Relaxed surfaces of Sr2In2O5 (Ima2)

Miller indices refer to the conventional cell with roughly a = 15.8 Å, b = 6.0 Å, c = 5.8 Å. A slab's termination, or an adsorbate's site, needn't be the most stable one. Unless it was free, the lattice is the bulk crystal's, which may come from another functional.

A (110) slab (16 In, 40 O and 16 Sr atoms), relaxed in r2SCAN+rVV10 with the first 34 atoms held:
72
Lattice="5.8125 0 0 0 16.9231 0 0 0 26.6971" pbc="T T F"
O 5.184 5.598 11.274
Sr 0.028 8.015 11.267
O 2.277 14.06 11.274
Sr 2.934 16.477 11.267
In 3.098 5.716 11.582
In 0.192 14.178 11.582
O 1.428 1.853 11.809
O 2.603 7.67 11.752
O 4.334 10.314 11.809
O 5.51 16.132 11.752
O 4.334 1.879 11.877
O 1.428 10.34 11.877
Sr 0.028 3.794 12.882
Sr 2.934 12.255 12.882
O 2.603 4.375 13.013
O 5.51 12.836 13.013
In 2.857 2.161 13.349
In 5.763 10.623 13.349
O 5.51 8.41 13.684
O 2.603 16.871 13.684
Sr 0.028 0.529 13.815
Sr 2.934 8.991 13.815
O 4.334 2.444 14.82
O 1.428 10.906 14.82
O 1.428 2.47 14.888
O 5.51 5.114 14.946
O 4.334 10.932 14.888
O 2.603 13.576 14.946
In 0.192 7.068 15.115
In 3.098 15.53 15.115
Sr 2.934 4.769 15.43
O 2.277 7.186 15.423
Sr 0.028 13.231 15.43
O 5.184 15.647 15.423
In 2.952 16.785 7.805
O 5.127 6.077 7.973
O 2.532 14.733 8.036
Sr 3.034 7.131 8.332
Sr 0.155 15.334 8.413
O 4.413 0.068 9.224
O 1.537 0.367 9.245
O 1.374 8.766 9.299
O 2.524 11.451 9.331
O 5.394 2.975 9.42
In 0.109 4.947 9.389
O 4.404 8.831 9.351
In 3.099 13.34 9.463
Sr 0.056 10.862 9.622
O 2.218 5.079 9.743
O 5.201 13.485 9.726
Sr 2.955 2.742 9.889
In 5.776 1.184 10.454
In 2.86 9.602 10.491
In 5.766 3.182 16.206
In 2.87 11.6 16.243
Sr 0.048 10.042 16.808
O 5.125 7.706 16.954
O 2.295 16.222 16.971
Sr 2.963 1.923 17.075
In 0.193 16.368 17.235
O 1.497 3.953 17.346
In 3.015 7.838 17.308
O 2.488 9.809 17.277
O 5.431 1.334 17.366
O 4.28 4.018 17.398
O 4.444 12.417 17.453
O 1.506 12.716 17.473
Sr 3.061 14.374 18.284
Sr 0.128 5.654 18.365
O 2.22 6.708 18.724
O 5.438 14.974 18.661
In 0.046 12.923 18.892

A (110) slab (24 In, 60 O and 24 Sr atoms), relaxed in r2SCAN+rVV10 with the first 46 atoms held:
108
Lattice="8.9468 0 0 -3.7763 10.9946 0 0 0 32.3457" pbc="T T F"
Sr 3.597 1.206 12.882
Sr 1.709 6.703 12.882
O 3.095 4.456 13.013
O 1.207 9.954 13.013
In 1.084 3.497 13.349
In -0.804 8.995 13.349
O 7.855 3.018 13.684
O 5.967 8.516 13.684
Sr 0.509 0.145 13.815
Sr -1.379 5.643 13.815
O 1.831 2.192 14.82
O -0.057 7.69 14.82
O 4.738 1.948 14.946
O 0.912 4.949 14.888
O 2.85 7.445 14.946
O -0.976 10.447 14.888
In 6.747 2.115 15.115
In 4.859 7.612 15.115
O 7.536 0.18 15.423
Sr 3.575 4.271 15.43
O 5.648 5.678 15.423
Sr 1.687 9.769 15.43
In 3.05 1.1 16.173
In 1.162 6.597 16.173
O 7.135 3.116 16.923
Sr 0.687 3.279 16.915
O 5.247 8.613 16.923
Sr -1.201 8.777 16.915
In 6.569 5.126 17.231
In 4.681 10.623 17.231
O 1.197 0.732 17.4
O -0.691 6.229 17.4
O 3.341 2.711 17.525
O 2.372 5.451 17.457
O 1.453 8.208 17.525
O 0.484 10.948 17.457
Sr 5.641 1.908 18.531
Sr 3.753 7.405 18.531
O 5.139 5.158 18.661
O 3.251 10.656 18.661
In 3.128 4.2 18.997
In 1.24 9.697 18.997
O 0.953 3.72 19.333
O -0.935 9.218 19.333
Sr 2.554 0.847 19.464
Sr 0.665 6.345 19.464
O 5.748 1.899 7.912
O 3.456 8.178 7.925
Sr 7.256 0.033 8.198
In 5.416 7.972 8.189
Sr 5.925 4.242 8.344
O 6.625 6.56 8.793
O 2.562 1.165 9.308
O 0.627 6.902 9.298
O -2.852 9.483 9.31
O -0.327 1.415 9.373
In 4.528 1.362 9.419
In 2.617 6.865 9.373
O -1.06 4.074 9.494
O 3.548 4.976 9.556
Sr 1.286 3.352 9.695
Sr -0.394 9.088 9.82
O 1.666 10.462 9.798
In 0.981 0.317 10.494
In -0.88 5.86 10.465
O 5.008 2.503 11.136
O 3.171 7.804 11.183
Sr 7.52 2.456 11.314
Sr 5.643 8.05 11.448
In 4.408 4.501 11.466
In 2.609 9.82 11.546
O 6.121 5.581 11.714
O -0.723 7.535 11.795
O -1.539 10.261 11.82
O 4.369 10.759 11.799
O 1.241 1.979 11.905
O 0.362 4.847 11.88
O 4.745 0.217 20.458
O 3.951 2.996 20.536
O 2.915 5.663 20.514
O 2.068 8.41 20.455
O 6.773 2.771 20.576
O 5.051 7.901 20.602
In -0.176 2.893 20.821
In -1.913 8.281 20.833
Sr 5.65 5.019 20.9
Sr 3.913 10.345 21.031
O -1.19 6.312 21.13
O 0.677 1 21.233
In 5.153 1.782 21.866
In 3.244 7.218 21.891
Sr 2.651 3.976 22.456
O -1.447 9.339 22.581
Sr 1.188 9.465 22.641
O 0.148 3.82 22.73
O 6.423 0.463 22.788
In 1.862 0.386 22.912
O 3.355 1.701 23.041
O 4.324 5.712 23.033
In -0.277 5.896 22.969
O 1.419 6.919 23.039
O 3.648 8.863 23.024
O 5.916 3.166 23.562
Sr 7.875 1.769 23.976
Sr 5.638 8.677 24.142
In 5.799 5.011 24.181
O 0.547 0.06 24.405
O -1.756 6.434 24.386
